Relaxed structures: F-43m BN(100) on P-4m2 AlGaAs2(001) [zincblende (100)]

10 cells of BN(100) on 4 of AlGaAs2(001), with [02-1] along [010]; the film is strained by −1.0% and −1.0% in the plane and +0.5% along its normal. The learned potential PET-MAD placed the film on the substrate, for up to three pairs of terminations. DFT then relaxed up to 6 Å on each side of the interface, with the rest of the substrate held and the rest of the film rigid, and the same atoms of each slab alone.

The strained slab of F-43m BN(100) alone (80 B and 80 N atoms), relaxed in r2SCAN+rVV10:
160
Lattice="0 7.9918 0 -7.9918 0 0 0 0 26.88" pbc="T T F"
B -3.568 0.254 6.671
B -0.367 1.85 6.67
B -5.165 3.446 6.665
B -1.967 5.044 6.676
B -6.76 6.646 6.67
N -0.766 0.656 7.08
N -3.167 1.447 7.08
N -5.562 2.252 7.072
N -7.963 3.042 7.08
N -2.365 3.853 7.083
N -4.766 4.642 7.077
N -7.159 5.455 7.082
N -1.571 6.24 7.083
N -3.965 7.05 7.08
N -6.364 7.837 7.079
B -7.559 0.253 7.989
B -1.969 1.046 7.988
B -4.367 1.851 7.986
B -6.759 2.646 7.986
B -1.166 3.448 7.989
B -3.568 4.247 7.989
B -5.962 5.044 7.99
B -0.369 5.845 7.99
B -2.768 6.646 7.988
B -5.165 7.443 7.992
N -4.774 0.656 8.907
N -7.15 1.447 8.91
N -1.578 2.249 8.902
N -3.952 3.043 8.908
N -6.373 3.848 8.907
N -0.759 4.643 8.909
N -3.175 5.45 8.904
N -5.551 6.237 8.909
N -7.972 7.049 8.905
N -2.355 7.837 8.91
B -3.567 0.25 9.813
B -5.962 1.05 9.814
B -0.37 1.849 9.812
B -2.763 2.647 9.814
B -5.163 3.447 9.811
B -7.559 4.247 9.814
B -1.969 5.046 9.813
B -4.362 5.843 9.815
B -6.762 6.642 9.811
B -1.166 7.442 9.816
N -0.766 0.649 10.718
N -3.164 1.448 10.718
N -5.561 2.248 10.718
N -7.959 3.047 10.718
N -2.364 3.846 10.718
N -4.762 4.645 10.718
N -7.16 5.444 10.718
N -1.565 6.243 10.718
N -3.963 7.043 10.718
N -6.36 7.842 10.718
B -7.559 0.25 11.626
B -1.965 1.049 11.626
B -4.362 1.848 11.626
B -6.76 2.647 11.626
B -1.166 3.446 11.626
B -3.563 4.245 11.626
B -5.961 5.045 11.626
B -0.366 5.844 11.626
B -2.764 6.643 11.626
B -5.162 7.442 11.626
N -4.762 0.649 12.533
N -7.16 1.448 12.533
N -1.565 2.248 12.533
N -3.963 3.047 12.533
N -6.36 3.846 12.533
N -0.766 4.645 12.533
N -3.164 5.444 12.533
N -5.561 6.243 12.533
N -7.959 7.043 12.533
N -2.364 7.842 12.533
B -3.563 0.25 13.44
B -5.961 1.049 13.44
B -0.366 1.848 13.44
B -2.764 2.647 13.44
B -5.162 3.446 13.44
B -7.559 4.245 13.44
B -1.965 5.045 13.44
B -4.362 5.844 13.44
B -6.76 6.643 13.44
B -1.166 7.442 13.44
N -0.766 0.649 14.348
N -3.164 1.448 14.348
N -5.561 2.248 14.348
N -7.959 3.047 14.348
N -2.364 3.846 14.348
N -4.762 4.645 14.348
N -7.16 5.444 14.348
N -1.565 6.243 14.348
N -3.963 7.043 14.348
N -6.36 7.842 14.348
B -7.559 0.25 15.255
B -1.965 1.049 15.255
B -4.362 1.848 15.255
B -6.76 2.647 15.255
B -1.166 3.446 15.255
B -3.563 4.245 15.255
B -5.961 5.045 15.255
B -0.366 5.844 15.255
B -2.764 6.643 15.255
B -5.162 7.442 15.255
N -4.762 0.649 16.162
N -7.16 1.448 16.162
N -1.565 2.248 16.162
N -3.963 3.047 16.162
N -6.36 3.846 16.162
N -0.766 4.645 16.162
N -3.164 5.444 16.162
N -5.561 6.243 16.162
N -7.959 7.043 16.162
N -2.364 7.842 16.162
B -3.562 0.25 17.056
B -5.96 1.049 17.057
B -0.366 1.848 17.056
B -2.763 2.647 17.057
B -5.161 3.446 17.056
B -7.559 4.246 17.057
B -1.964 5.045 17.056
B -4.362 5.844 17.057
B -6.759 6.643 17.056
B -1.165 7.442 17.057
N -0.763 0.66 17.967
N -3.167 1.438 17.968
N -5.558 2.259 17.967
N -7.962 3.036 17.968
N -2.361 3.857 17.967
N -4.766 4.635 17.968
N -7.156 5.455 17.967
N -1.569 6.233 17.968
N -3.96 7.054 17.967
N -6.364 7.831 17.968
B -7.56 0.25 18.878
B -1.964 1.048 18.878
B -4.363 1.848 18.878
B -6.76 2.647 18.878
B -1.166 3.447 18.878
B -3.563 4.245 18.878
B -5.962 5.045 18.878
B -0.366 5.844 18.878
B -2.765 6.643 18.878
B -5.161 7.442 18.878
N -4.763 0.648 19.791
N -7.158 1.447 19.788
N -1.566 2.247 19.791
N -3.961 3.046 19.788
N -6.361 3.845 19.791
N -0.764 4.644 19.788
N -3.164 5.443 19.791
N -5.56 6.242 19.788
N -7.959 7.042 19.791
N -2.363 7.841 19.788
B -5.961 1.049 20.182
B -2.764 2.647 20.182
B -7.559 4.246 20.182
B -4.362 5.844 20.182
B -1.166 7.443 20.182

The strained slab of F-43m BN(100) alone (80 B and 80 N atoms), relaxed in r2SCAN+rVV10:
160
Lattice="0 7.9918 0 -7.9918 0 0 0 0 28" pbc="T T F"
N -3.602 1.216 6.769
N -0.407 2.813 6.773
N -5.208 4.414 6.779
N -2.006 6.011 6.778
N -6.802 7.611 6.771
B -2.665 0.903 7.7
B -4.54 1.527 7.699
B -7.458 2.499 7.698
B -1.346 3.127 7.699
B -4.266 4.1 7.704
B -6.148 4.731 7.703
B -1.064 5.697 7.702
B -2.946 6.325 7.704
B -5.862 7.299 7.698
B -7.741 7.923 7.698
N -5.202 0.417 8.554
N -7.6 1.216 8.552
N -2.006 2.016 8.554
N -4.405 2.812 8.554
N -6.803 3.612 8.551
N -1.207 4.411 8.553
N -3.605 5.212 8.557
N -6.004 6.016 8.555
N -0.408 6.812 8.553
N -2.803 7.611 8.556
B -4.008 0.003 9.471
B -6.398 0.829 9.47
B -0.81 1.603 9.469
B -3.201 2.43 9.47
B -5.609 3.199 9.472
B -0.002 4.031 9.47
B -2.41 4.797 9.471
B -4.801 5.629 9.471
B -7.208 6.397 9.471
B -1.601 7.224 9.473
N -1.207 0.42 10.376
N -3.603 1.217 10.373
N -6.004 2.013 10.377
N -0.407 2.817 10.372
N -2.806 3.613 10.377
N -5.201 4.414 10.374
N -7.601 5.214 10.378
N -2.007 6.01 10.374
N -4.404 6.812 10.377
N -6.801 7.609 10.374
B -0.008 0.018 11.28
B -2.406 0.817 11.28
B -4.803 1.617 11.28
B -7.201 2.416 11.28
B -1.607 3.215 11.28
B -4.004 4.014 11.28
B -6.402 4.813 11.28
B -0.807 5.612 11.28
B -3.205 6.412 11.28
B -5.603 7.211 11.28
N -5.203 0.418 12.188
N -7.6 1.217 12.188
N -2.006 2.016 12.188
N -4.404 2.815 12.188
N -6.801 3.615 12.188
N -1.207 4.414 12.188
N -3.604 5.213 12.188
N -6.002 6.012 12.188
N -0.408 6.811 12.188
N -2.805 7.61 12.188
B -4.004 0.018 13.095
B -6.402 0.817 13.095
B -0.807 1.617 13.095
B -3.205 2.416 13.095
B -5.603 3.215 13.095
B -0.008 4.014 13.095
B -2.406 4.813 13.095
B -4.803 5.612 13.095
B -7.201 6.412 13.095
B -1.607 7.211 13.095
N -1.207 0.418 14.002
N -3.604 1.217 14.002
N -6.002 2.016 14.002
N -0.408 2.815 14.002
N -2.805 3.615 14.002
N -5.203 4.414 14.002
N -7.6 5.213 14.002
N -2.006 6.012 14.002
N -4.404 6.811 14.002
N -6.801 7.61 14.002
B -0.008 0.018 14.91
B -2.406 0.817 14.91
B -4.803 1.617 14.91
B -7.201 2.416 14.91
B -1.607 3.215 14.91
B -4.004 4.014 14.91
B -6.402 4.813 14.91
B -0.807 5.612 14.91
B -3.205 6.412 14.91
B -5.603 7.211 14.91
N -5.203 0.418 15.817
N -7.6 1.217 15.817
N -2.006 2.016 15.817
N -4.404 2.815 15.817
N -6.801 3.615 15.817
N -1.207 4.414 15.817
N -3.604 5.213 15.817
N -6.002 6.012 15.817
N -0.408 6.811 15.817
N -2.805 7.61 15.817
B -4.004 0.018 16.724
B -6.402 0.817 16.724
B -0.807 1.617 16.724
B -3.205 2.416 16.724
B -5.603 3.215 16.724
B -0.008 4.014 16.724
B -2.406 4.813 16.724
B -4.803 5.612 16.724
B -7.201 6.412 16.724
B -1.607 7.211 16.724
N -1.208 0.418 17.637
N -3.605 1.217 17.628
N -6.003 2.016 17.637
N -0.408 2.816 17.628
N -2.806 3.615 17.637
N -5.204 4.414 17.628
N -7.601 5.213 17.637
N -2.007 6.012 17.628
N -4.404 6.811 17.637
N -6.802 7.611 17.628
B -7.982 0.011 18.522
B -2.425 0.824 18.522
B -4.786 1.61 18.522
B -7.22 2.422 18.522
B -1.589 3.208 18.522
B -4.023 4.021 18.522
B -6.384 4.806 18.522
B -0.826 5.619 18.522
B -3.187 6.405 18.522
B -5.621 7.217 18.522
N -5.203 0.419 19.45
N -7.601 1.217 19.45
N -2.006 2.018 19.45
N -4.404 2.815 19.45
N -6.801 3.616 19.45
N -1.208 4.413 19.45
N -3.605 5.214 19.45
N -6.003 6.012 19.45
N -0.408 6.813 19.45
N -2.806 7.61 19.45
B -6.315 1.08 20.285
B -0.894 1.356 20.282
B -3.118 2.678 20.285
B -5.689 2.954 20.282
B -7.913 4.277 20.285
B -2.493 4.552 20.282
B -4.717 5.875 20.285
B -7.288 6.151 20.282
B -1.52 7.473 20.285
B -4.091 7.749 20.282
N -1.211 0.421 21.243
N -6.006 2.019 21.243
N -2.809 3.617 21.243
N -7.605 5.216 21.243
N -4.408 6.814 21.243
